Relaxed structures from a DFT study of one Li atom on free-standing graphene with a six-atom hole (one ring) whose 6 rim atoms each carry one H

They can include metastable forms and reference structures, such as a clean host or a free molecule. Learned potentials proposed many of the starting structures, and made any amorphous part.

A slab (C66H6Li), relaxed in r2SCAN+rVV10:
73
Lattice="14.7285 0 0 -7.3642 12.7552 0 0 0 14" pbc="T T F"
H 7.381 10.93 6.034
H 5.772 11.861 6.054
C 6.136 9.192 6.257
C 4.889 9.912 6.265
C 7.366 9.876 6.269
C 4.868 11.319 6.288
C 4.903 7.077 6.405
C 7.363 7.081 6.412
C 3.675 7.786 6.408
C 6.13 7.779 6.36
C 8.593 7.792 6.427
C 3.67 9.2 6.369
C 8.589 9.206 6.378
C -4.894 9.922 6.43
C 2.448 9.918 6.425
C 2.45 11.339 6.445
C 3.677 12.043 6.403
C 3.685 0.723 6.537
C 6.141 0.71 6.516
C 8.585 0.712 6.495
C 11.038 0.724 6.462
H 13.154 0.909 6.508
C 4.914 1.422 6.527
C 7.36 1.42 6.509
C 9.807 1.423 6.49
C 12.222 1.449 6.503
C 4.91 2.837 6.523
C 7.362 2.838 6.506
C 9.815 2.838 6.509
C 12.261 2.831 6.535
C 3.687 3.548 6.531
C 6.138 3.547 6.504
C 8.585 3.549 6.505
C 11.037 3.549 6.522
C -1.227 4.968 6.544
C 1.227 4.968 6.539
C 3.683 4.963 6.501
C 6.136 4.958 6.474
C 8.589 4.961 6.492
C 11.043 4.965 6.52
C -2.457 5.674 6.526
C -0.001 5.672 6.534
C 2.454 5.672 6.504
C 4.905 5.665 6.462
C 7.362 5.667 6.461
C 9.818 5.672 6.498
C -2.453 7.085 6.51
C 0.001 7.09 6.511
C 2.452 7.082 6.467
C 9.823 7.086 6.477
C -3.679 7.792 6.485
C -1.225 7.796 6.509
C 1.224 7.795 6.482
C -3.673 9.206 6.47
C -1.222 9.21 6.502
C 1.225 9.21 6.469
C -2.452 9.92 6.494
C -0.001 9.92 6.494
C -4.858 11.31 6.462
C -2.447 11.335 6.503
C 0 11.34 6.499
H -5.792 11.848 6.454
C -3.681 12.035 6.505
C -1.224 12.048 6.511
C 1.223 12.051 6.488
H 1.572 0.91 6.584
C 2.504 1.448 6.567
H 0.001 1.818 6.597
C 2.467 2.832 6.561
C 0 2.894 6.582
C -1.218 3.554 6.56
C 1.217 3.554 6.567
Li 6.064 10.484 7.966

A slab (C66H6Li, net moment 0.8 μB), relaxed in r2SCAN+rVV10:
73
Lattice="14.7285 0 0 -7.3642 12.7552 0 0 0 14" pbc="T T F"
C 11.038 0.724 6.147
H 1.564 0.916 6.112
H 13.151 0.91 6.117
C 12.219 1.448 6.137
C 2.496 1.453 6.147
H -0.006 1.818 6.144
C 12.256 2.833 6.146
C -0.005 2.894 6.145
C -1.224 3.554 6.145
C 1.212 3.557 6.149
C -1.232 4.969 6.15
C -2.452 9.918 6.147
H 7.352 10.941 6.119
C 3.674 12.037 6.148
C 3.681 0.734 6.166
C 6.139 0.717 6.168
C 8.584 0.713 6.162
C 4.914 1.428 6.171
C 7.362 1.422 6.169
C 9.807 1.423 6.158
C 2.461 2.838 6.155
C 4.908 2.842 6.173
C 7.36 2.841 6.173
C 9.811 2.838 6.163
C 6.136 3.549 6.176
C 8.583 3.547 6.171
C 11.035 3.549 6.158
C 3.682 3.552 6.169
C 1.223 4.971 6.153
C 3.678 4.968 6.169
C 6.133 4.962 6.177
C 8.583 4.96 6.174
C 11.038 4.964 6.161
C -2.462 5.673 6.155
C -0.006 5.673 6.151
C 2.451 5.676 6.161
C 4.903 5.672 6.174
C 7.358 5.665 6.176
C 9.813 5.668 6.169
C -2.459 7.083 6.154
C -0.005 7.092 6.153
C 2.45 7.088 6.16
C 4.9 7.085 6.171
C 7.356 7.083 6.175
C 9.813 7.079 6.169
C -3.687 7.784 6.16
C -1.23 7.795 6.152
C 1.22 7.798 6.155
C 3.674 7.794 6.163
C 6.129 7.789 6.172
C 8.584 7.784 6.174
C -3.685 9.2 6.152
C -1.224 9.21 6.153
C 1.22 9.212 6.154
C 3.67 9.21 6.156
C 6.137 9.204 6.16
C 8.569 9.2 6.169
C -4.914 9.92 6.166
C -0.002 9.922 6.152
C 2.447 9.922 6.153
C 4.889 9.926 6.154
C 7.353 9.866 6.152
C -4.876 11.318 6.198
C -2.447 11.345 6.151
C 0 11.342 6.155
C 2.444 11.337 6.152
C 4.855 11.311 6.151
H -5.807 11.856 6.234
H 5.786 11.85 6.151
C -3.685 12.05 6.164
C 1.22 12.05 6.155
C -1.221 12.055 6.159
Li -3.684 10.631 7.888

A slab (C66H6Li), relaxed in r2SCAN+rVV10:
73
Lattice="14.7285 0 0 -7.3642 12.7552 0 0 0 14" pbc="T T F"
H 7.396 10.964 6.043
H 5.791 11.89 6.041
C 6.154 9.223 6.248
C 6.148 7.81 6.335
C 3.688 9.23 6.344
C 4.908 9.943 6.253
C 7.383 9.908 6.266
C 4.886 11.35 6.276
C 6.158 0.741 6.445
C 8.602 0.742 6.443
C 11.055 0.754 6.421
C 4.932 1.453 6.446
C 7.378 1.45 6.445
C 9.824 1.454 6.44
C 4.928 2.867 6.439
C 7.379 2.869 6.441
C 3.704 3.578 6.441
C 6.155 3.577 6.432
C 8.603 3.579 6.446
C 3.7 4.993 6.424
C 6.154 4.989 6.414
C 8.607 4.991 6.437
C 2.472 5.702 6.429
C 4.923 5.696 6.402
C 7.379 5.698 6.412
C 9.836 5.702 6.443
C -2.435 7.116 6.449
C 0.019 7.12 6.444
C 2.469 7.112 6.41
C 4.92 7.108 6.365
C 7.381 7.111 6.379
C 9.841 7.116 6.431
C -3.661 7.822 6.435
C -1.207 7.826 6.447
C 1.241 7.825 6.425
C 3.693 7.816 6.37
C 8.611 7.823 6.395
C -3.655 9.236 6.423
C -1.204 9.241 6.445
C 1.243 9.241 6.423
C 8.607 9.237 6.356
C 2.466 9.949 6.392
C -4.876 9.953 6.391
C -2.434 9.951 6.438
C 0.017 9.951 6.442
C -4.84 11.341 6.409
C -2.429 11.365 6.44
C 0.018 11.37 6.446
C 2.468 11.37 6.413
H -5.772 11.879 6.4
C -3.662 12.065 6.437
C -1.206 12.078 6.447
C 1.24 12.081 6.442
C 3.694 12.073 6.377
C 3.703 0.753 6.453
H 1.589 0.94 6.493
H 13.171 0.94 6.465
C 2.521 1.478 6.472
C 12.239 1.48 6.452
H 0.018 1.847 6.485
C 0.018 2.924 6.479
C 2.485 2.862 6.461
C 9.832 2.869 6.45
C 12.278 2.862 6.466
C -1.201 3.584 6.475
C 1.235 3.584 6.467
C 11.055 3.58 6.457
C -1.209 4.998 6.465
C 1.245 4.998 6.451
C 11.061 4.996 6.456
C -2.44 5.705 6.458
C 0.017 5.702 6.454
Li 6.076 10.513 7.959
